Relaxed structures from a DFT study of Mg on Hf's site at the I2 stacking fault on (0001) in Hf (P63/mmc)

They can include metastable forms and reference structures, such as a clean host or a free molecule. Learned potentials proposed many of the starting structures, and made any amorphous part.

A guest at one site (Hf119Mg), relaxed in r2SCAN:
120
Lattice="9.5955 -5.54 0 0 11.08 0 -1.5993 -0.9233 25.3368" pbc="T T T"
Hf 6.395 -3.691 2.47
Hf 1.595 -0.92 2.47
Hf 4.799 -0.923 2.476
Hf 7.997 -0.922 2.475
Hf 0.001 1.842 2.47
Hf 3.202 1.848 2.469
Hf 6.397 1.847 2.475
Hf 1.6 4.618 2.476
Hf 4.798 4.617 2.475
Hf 8.001 4.619 2.471
Hf 0.001 7.384 2.47
Hf 3.2 7.387 2.475
Hf 4.793 -2.769 4.992
Hf 7.995 -2.769 4.993
Hf -0.001 -0.001 5.042
Hf 3.198 0 4.994
Hf 6.397 -0.001 4.998
Hf 1.599 2.77 4.994
Hf 4.801 2.772 4.992
Hf 7.996 2.77 4.993
Hf -0.001 5.535 4.992
Hf 3.198 5.54 4.998
Hf 6.396 5.54 4.993
Hf 1.599 8.309 4.993
Hf 6.383 -3.685 7.508
Hf 1.598 -0.922 7.502
Hf 4.793 -0.919 7.532
Hf 7.996 -0.93 7.532
Hf 0 1.845 7.502
Hf 3.214 1.856 7.507
Hf 6.404 1.85 7.532
Hf 1.6 4.61 7.532
Hf 4.804 4.621 7.532
Hf 7.998 4.618 7.503
Hf 0.001 7.371 7.508
Hf 3.193 7.39 7.532
Hf 4.799 -2.771 10.075
Hf 7.977 -2.749 10.07
Mg 0 0 10.095
Hf 3.224 0.005 10.07
Hf 6.396 0 10.073
Hf 7.987 2.745 10.069
Hf 1.616 2.789 10.07
Hf 4.796 2.769 10.075
Hf -0.001 5.541 10.075
Hf 3.198 5.54 10.073
Hf 6.371 5.545 10.069
Hf 1.608 8.283 10.07
Hf 6.409 -1.855 12.632
Hf 4.785 0.917 12.633
Hf 7.999 0.939 12.633
Hf 3.187 3.685 12.633
Hf 1.599 6.478 12.632
Hf 4.812 6.457 12.633
Hf 7.977 -4.605 12.674
Hf 3.218 -1.857 12.655
Hf 1.62 0.936 12.671
Hf 0.001 3.716 12.655
Hf 6.379 3.683 12.656
Hf 0 9.211 12.674
Hf 6.399 -3.695 15.176
Hf 1.598 -0.923 15.17
Hf 4.8 -0.923 15.186
Hf 7.993 -0.922 15.186
Hf 0 1.845 15.17
Hf 3.194 1.844 15.176
Hf 6.396 1.843 15.185
Hf 1.601 4.618 15.186
Hf 4.794 4.617 15.185
Hf 7.996 4.617 15.169
Hf -0.001 7.389 15.176
Hf 3.198 7.383 15.186
Hf 7.999 -4.617 17.724
Hf 3.198 -1.845 17.72
Hf 6.397 -1.846 17.717
Hf 1.599 0.923 17.723
Hf 4.8 0.925 17.717
Hf 7.997 0.923 17.717
Hf 0.001 3.692 17.72
Hf 3.201 3.694 17.717
Hf 6.4 3.695 17.721
Hf 1.6 6.463 17.717
Hf 4.798 6.464 17.717
Hf 0.001 9.235 17.724
Hf 6.395 -3.693 20.235
Hf 1.599 -0.923 20.236
Hf 4.797 -0.924 20.236
Hf 7.995 -0.925 20.235
Hf 0 1.846 20.236
Hf 3.197 1.846 20.234
Hf 6.396 1.846 20.235
Hf 1.598 4.616 20.236
Hf 4.797 4.616 20.235
Hf 7.995 4.616 20.237
Hf -0.001 7.385 20.235
Hf 3.196 7.386 20.235
Hf 7.996 -4.615 22.765
Hf 3.2 -1.846 22.765
Hf 6.397 -1.846 22.764
Hf 1.6 0.924 22.764
Hf 4.799 0.923 22.764
Hf 7.997 0.924 22.762
Hf 0.001 3.694 22.765
Hf 3.199 3.695 22.764
Hf 6.397 3.693 22.766
Hf 1.6 6.463 22.764
Hf 4.798 6.463 22.762
Hf 0.001 9.233 22.765
Hf 6.395 -3.694 25.285
Hf 1.599 -0.923 25.286
Hf 4.798 -0.924 25.286
Hf 7.995 -0.925 25.282
Hf 0 1.846 25.286
Hf 3.199 1.847 25.282
Hf 6.397 1.846 25.285
Hf 1.599 4.617 25.286
Hf 4.797 4.616 25.285
Hf 7.996 4.616 25.287
Hf -0.001 7.385 25.285
Hf 3.197 7.386 25.282

A guest at one site (Hf119Mg), relaxed in r2SCAN:
120
Lattice="9.5955 -5.54 0 0 11.08 0 -1.5993 -0.9233 25.3368" pbc="T T T"
Hf 6.399 -3.692 2.476
Hf 1.604 -0.92 2.474
Hf 4.795 -0.92 2.473
Hf 8.001 -0.925 2.477
Hf 0.005 1.849 2.474
Hf 3.199 1.847 2.531
Hf 6.395 1.849 2.473
Hf 1.601 4.613 2.473
Hf 4.799 4.614 2.473
Hf 7.994 4.616 2.477
Hf 0.002 7.388 2.476
Hf 3.2 7.391 2.477
Hf 4.803 -2.761 4.989
Hf 8.001 -2.781 4.989
Hf -0.014 -0.008 4.979
Hf 3.197 -0.01 4.995
Hf 6.409 -0.008 4.979
Hf 1.59 2.774 4.995
Hf 4.805 2.774 4.995
Hf 7.99 2.759 4.989
Hf 0.011 5.54 4.989
Hf 6.384 5.54 4.989
Hf 3.197 5.554 4.979
Hf 1.592 8.32 4.989
Hf 6.398 -3.693 7.533
Hf 1.569 -0.914 7.526
Hf 4.831 -0.915 7.526
Hf 8.023 -0.937 7.532
Hf -0.007 1.816 7.526
Mg 3.199 1.847 7.543
Hf 6.406 1.815 7.526
Hf 1.623 4.641 7.526
Hf 4.775 4.64 7.526
Hf 7.971 4.602 7.532
Hf 0.001 7.387 7.533
Hf 3.199 7.416 7.532
Hf 4.803 -2.759 10.08
Hf 8.002 -2.782 10.08
Hf -0.024 -0.014 10.083
Hf 3.198 -0.026 10.076
Hf 6.419 -0.014 10.084
Hf 1.577 2.782 10.076
Hf 4.82 2.783 10.076
Hf 7.988 2.758 10.08
Hf 0.012 5.539 10.08
Hf 6.383 5.539 10.08
Hf 3.198 5.566 10.084
Hf 1.592 8.321 10.08
Hf 7.995 -4.614 12.644
Hf 3.199 -1.836 12.624
Hf 6.396 -1.848 12.645
Hf 1.602 0.925 12.622
Hf 4.795 0.925 12.622
Hf 7.997 0.926 12.645
Hf 0.009 3.688 12.624
Hf 3.199 3.69 12.622
Hf 6.388 3.688 12.624
Hf 1.597 6.463 12.645
Hf 4.8 6.463 12.645
Hf 0.002 9.231 12.644
Hf 6.396 -3.694 15.191
Hf 1.599 -0.923 15.181
Hf 4.796 -0.923 15.18
Hf 7.998 -0.925 15.186
Hf 0 1.846 15.181
Hf 3.197 1.846 15.171
Hf 6.394 1.846 15.18
Hf 1.599 4.615 15.18
Hf 4.796 4.615 15.18
Hf 7.992 4.614 15.185
Hf -0.001 7.386 15.191
Hf 3.197 7.389 15.186
Hf 7.998 -4.617 17.717
Hf 3.199 -1.846 17.716
Hf 6.398 -1.845 17.718
Hf 1.601 0.924 17.715
Hf 4.798 0.925 17.715
Hf 7.996 0.924 17.718
Hf 0.001 3.694 17.716
Hf 3.2 3.693 17.715
Hf 6.398 3.694 17.716
Hf 1.601 6.463 17.718
Hf 4.798 6.463 17.718
Hf 0.001 9.235 17.717
Hf 6.396 -3.695 20.237
Hf 1.599 -0.924 20.235
Hf 4.796 -0.923 20.234
Hf 7.997 -0.924 20.238
Hf -0.001 1.846 20.235
Hf 3.198 1.847 20.234
Hf 6.395 1.845 20.235
Hf 1.599 4.615 20.234
Hf 4.795 4.616 20.235
Hf 7.996 4.616 20.237
Hf -0.002 7.387 20.237
Hf 3.198 7.387 20.238
Hf 7.998 -4.616 22.766
Hf 3.198 -1.845 22.766
Hf 6.398 -1.846 22.763
Hf 1.601 0.924 22.766
Hf 4.798 0.925 22.766
Hf 7.997 0.924 22.766
Hf 0.001 3.693 22.766
Hf 3.2 3.693 22.766
Hf 6.399 3.694 22.763
Hf 1.6 6.463 22.763
Hf 4.799 6.464 22.766
Hf 0.002 9.235 22.766
Hf 6.397 -3.692 25.283
Hf 1.599 -0.916 25.285
Hf 4.8 -0.925 25.281
Hf 7.994 -0.925 25.283
Hf 0.006 1.843 25.285
Hf 3.192 1.843 25.286
Hf 6.396 1.848 25.283
Hf 1.598 4.619 25.281
Hf 4.799 4.615 25.283
Hf 7.993 4.615 25.282
Hf 0.001 7.386 25.283
Hf 3.196 7.386 25.283

A guest at one site (Hf119Mg), relaxed in r2SCAN:
120
Lattice="9.5955 -5.54 0 0 11.08 0 -1.5993 -0.9233 25.3368" pbc="T T T"
Hf 6.398 -3.693 2.475
Hf 1.581 -0.906 2.475
Hf 4.818 -0.907 2.475
Hf 8.011 -0.931 2.475
Hf 0.006 1.823 2.475
Mg 3.198 1.847 2.473
Hf 6.393 1.822 2.475
Hf 1.624 4.626 2.475
Hf 4.774 4.625 2.475
Hf 7.983 4.609 2.474
Hf 0.001 7.387 2.475
Hf 3.199 7.403 2.475
Hf 4.801 -2.759 4.996
Hf 8.003 -2.78 4.996
Hf -0.01 -0.006 5.007
Hf 3.198 -0.01 4.995
Hf 6.405 -0.006 5.007
Hf 1.59 2.774 4.995
Hf 4.805 2.774 4.995
Hf 7.987 2.76 4.996
Hf 0.011 5.537 4.996
Hf 3.197 5.55 5.007
Hf 6.383 5.537 4.996
Hf 1.594 8.321 4.996
Hf 6.398 -3.693 7.526
Hf 1.602 -0.92 7.53
Hf 4.796 -0.921 7.531
Hf 7.998 -0.923 7.529
Hf 0.004 1.848 7.53
Hf 3.199 1.847 7.473
Hf 6.396 1.848 7.53
Hf 1.601 4.614 7.531
Hf 4.798 4.615 7.53
Hf 7.996 4.616 7.528
Hf 0.001 7.387 7.526
Hf 3.2 7.388 7.529
Hf 4.799 -2.773 10.073
Hf 7.993 -2.769 10.073
Hf -0.003 -0.002 10.076
Hf 3.198 0.003 10.071
Hf 6.401 -0.002 10.076
Hf 1.602 2.768 10.071
Hf 4.796 2.769 10.071
Hf 7.999 2.77 10.073
Hf -0.002 5.542 10.073
Hf 3.198 5.544 10.076
Hf 6.399 5.542 10.073
Hf 1.598 8.306 10.073
Hf 7.997 -4.616 12.639
Hf 3.199 -1.844 12.637
Hf 6.397 -1.846 12.639
Hf 1.6 0.924 12.638
Hf 4.798 0.924 12.637
Hf 7.996 0.924 12.639
Hf 0.002 3.692 12.637
Hf 3.199 3.693 12.637
Hf 6.397 3.693 12.637
Hf 1.6 6.463 12.639
Hf 4.798 6.463 12.639
Hf 0.001 9.234 12.639
Hf 6.396 -3.695 15.184
Hf 1.599 -0.925 15.183
Hf 4.795 -0.924 15.181
Hf 7.997 -0.923 15.183
Hf -0.002 1.847 15.183
Hf 3.199 1.847 15.183
Hf 6.396 1.845 15.182
Hf 1.598 4.615 15.181
Hf 4.796 4.616 15.182
Hf 7.996 4.616 15.183
Hf -0.002 7.387 15.184
Hf 3.199 7.387 15.183
Hf 7.998 -4.616 17.72
Hf 3.199 -1.846 17.719
Hf 6.398 -1.846 17.716
Hf 1.601 0.924 17.72
Hf 4.799 0.925 17.72
Hf 7.997 0.924 17.72
Hf 0.001 3.693 17.719
Hf 3.2 3.694 17.72
Hf 6.399 3.694 17.716
Hf 1.601 6.464 17.716
Hf 4.799 6.464 17.72
Hf 0.001 9.234 17.72
Hf 6.396 -3.691 20.236
Hf 1.598 -0.918 20.238
Hf 4.8 -0.926 20.234
Hf 7.993 -0.925 20.237
Hf 0.005 1.843 20.238
Hf 3.192 1.843 20.238
Hf 6.396 1.849 20.236
Hf 1.598 4.62 20.234
Hf 4.799 4.615 20.236
Hf 7.992 4.614 20.235
Hf 0.002 7.385 20.236
Hf 3.195 7.384 20.237
Hf 8.001 -4.614 22.761
Hf 3.196 -1.844 22.761
Hf 6.4 -1.848 22.768
Hf 1.599 0.923 22.818
Hf 4.796 0.926 22.761
Hf 7.997 0.924 22.766
Hf 0.001 3.69 22.761
Hf 3.199 3.69 22.761
Hf 6.395 3.692 22.768
Hf 1.6 6.467 22.768
Hf 4.799 6.464 22.766
Hf 0.004 9.236 22.761
Hf 3.204 -3.68 25.282
Hf 6.405 -3.706 25.282
Hf 1.598 -0.934 25.282
Hf 4.804 -0.928 25.271
Hf 6.387 1.834 25.282
Hf -0.01 1.851 25.282
Hf 3.207 1.851 25.281
Hf -1.585 4.614 25.282
Hf 1.598 4.624 25.271
Hf 4.781 4.614 25.282
Hf 7.988 4.612 25.271
Hf -0.007 7.4 25.282

A guest at one site (Hf119Mg), relaxed in r2SCAN:
120
Lattice="9.5955 -5.54 0 0 11.08 0 -1.5993 -0.9233 25.3368" pbc="T T T"
Hf 6.391 -3.688 2.488
Hf 1.61 -0.928 2.477
Hf 4.79 -0.912 2.477
Hf 7.992 -0.936 2.477
Hf 6.413 1.85 2.477
Hf 0.001 1.859 2.477
Hf 3.207 1.852 2.488
Hf 1.606 4.604 2.477
Hf 4.808 4.629 2.477
Hf 7.988 4.612 2.478
Hf 0.001 7.379 2.488
Hf 3.186 7.389 2.477
Hf 0 0 4.939
Hf 4.794 -2.769 4.991
Hf 7.998 -2.772 4.996
Hf 3.195 -0.002 4.996
Hf 6.396 0 4.992
Hf 1.596 2.768 4.996
Hf 4.799 2.771 4.99
Hf 7.995 2.772 4.996
Hf -0.001 5.536 4.991
Hf 3.198 5.539 4.992
Hf 6.398 5.538 4.996
Hf 1.598 8.313 4.996
Hf 6.395 -3.691 7.531
Hf 1.596 -0.92 7.527
Hf 4.8 -0.926 7.53
Hf 7.999 -0.92 7.529
Hf 0.001 1.842 7.527
Hf 3.203 1.849 7.53
Hf 6.395 1.848 7.53
Hf 1.598 4.62 7.53
Hf 4.798 4.614 7.53
Hf 8.002 4.62 7.527
Hf 0.001 7.383 7.531
Hf 3.203 7.388 7.529
Hf 4.798 -2.771 10.074
Hf 7.996 -2.771 10.071
Hf -0.001 0 10.068
Hf 3.198 0 10.07
Hf 6.396 -0.001 10.072
Hf 1.598 2.769 10.07
Hf 4.795 2.768 10.074
Hf 7.996 2.77 10.07
Hf -0.001 5.541 10.074
Hf 3.198 5.54 10.072
Hf 6.396 5.54 10.07
Hf 1.598 8.31 10.071
Hf 7.996 -4.617 12.638
Hf 3.199 -1.847 12.639
Hf 6.397 -1.846 12.639
Hf 1.599 0.923 12.637
Hf 4.798 0.923 12.639
Hf 7.996 0.924 12.638
Hf 0.001 3.694 12.639
Hf 3.198 3.694 12.639
Hf 6.397 3.693 12.64
Hf 1.6 6.463 12.639
Hf 4.798 6.463 12.638
Hf 0 9.233 12.638
Hf 6.397 -3.695 15.184
Hf 1.597 -0.924 15.184
Hf 4.797 -0.924 15.185
Hf 7.995 -0.923 15.182
Hf -0.002 1.845 15.184
Hf 3.197 1.846 15.182
Hf 6.395 1.846 15.185
Hf 1.598 4.616 15.185
Hf 4.796 4.615 15.185
Hf 7.995 4.616 15.185
Hf -0.002 7.387 15.184
Hf 3.198 7.386 15.182
Hf 7.997 -4.623 17.721
Hf 3.2 -1.849 17.718
Hf 6.4 -1.845 17.718
Hf 1.603 0.925 17.716
Hf 4.796 0.925 17.718
Hf 7.997 0.92 17.715
Hf -0.001 3.695 17.718
Hf 3.199 3.691 17.718
Hf 6.404 3.697 17.721
Hf 1.602 6.465 17.718
Hf 4.795 6.465 17.715
Hf -0.005 9.237 17.721
Hf 6.399 -3.696 20.233
Hf 1.595 -0.925 20.234
Hf 4.797 -0.924 20.238
Hf 7.995 -0.926 20.239
Hf -0.004 1.844 20.234
Hf 3.2 1.847 20.24
Hf 6.397 1.85 20.233
Hf 1.598 4.616 20.238
Hf 4.801 4.615 20.233
Hf -0.001 7.39 20.233
Hf 3.196 7.387 20.239
Hf 7.996 4.617 20.292
Hf 7.997 -4.607 22.763
Hf 6.393 -1.86 22.762
Hf 3.19 -1.834 22.763
Hf 1.607 0.928 22.751
Hf 4.814 0.926 22.762
Hf 7.998 0.916 22.751
Hf 0.006 3.68 22.763
Hf 3.209 3.706 22.762
Hf 6.39 3.689 22.764
Hf 1.585 6.466 22.762
Hf 4.792 6.468 22.751
Hf 0.009 9.229 22.763
Hf 6.379 -3.711 25.283
Hf 1.592 -0.9 25.284
Hf 4.797 -0.924 25.283
Hf 7.996 -0.939 25.283
Hf 0.017 1.829 25.284
Hf 6.421 1.84 25.283
Hf 3.212 1.854 25.283
Hf 1.599 4.616 25.283
Hf 4.804 4.641 25.283
Mg 7.997 4.617 25.288
Hf -0.024 7.38 25.283
Hf 3.184 7.394 25.283
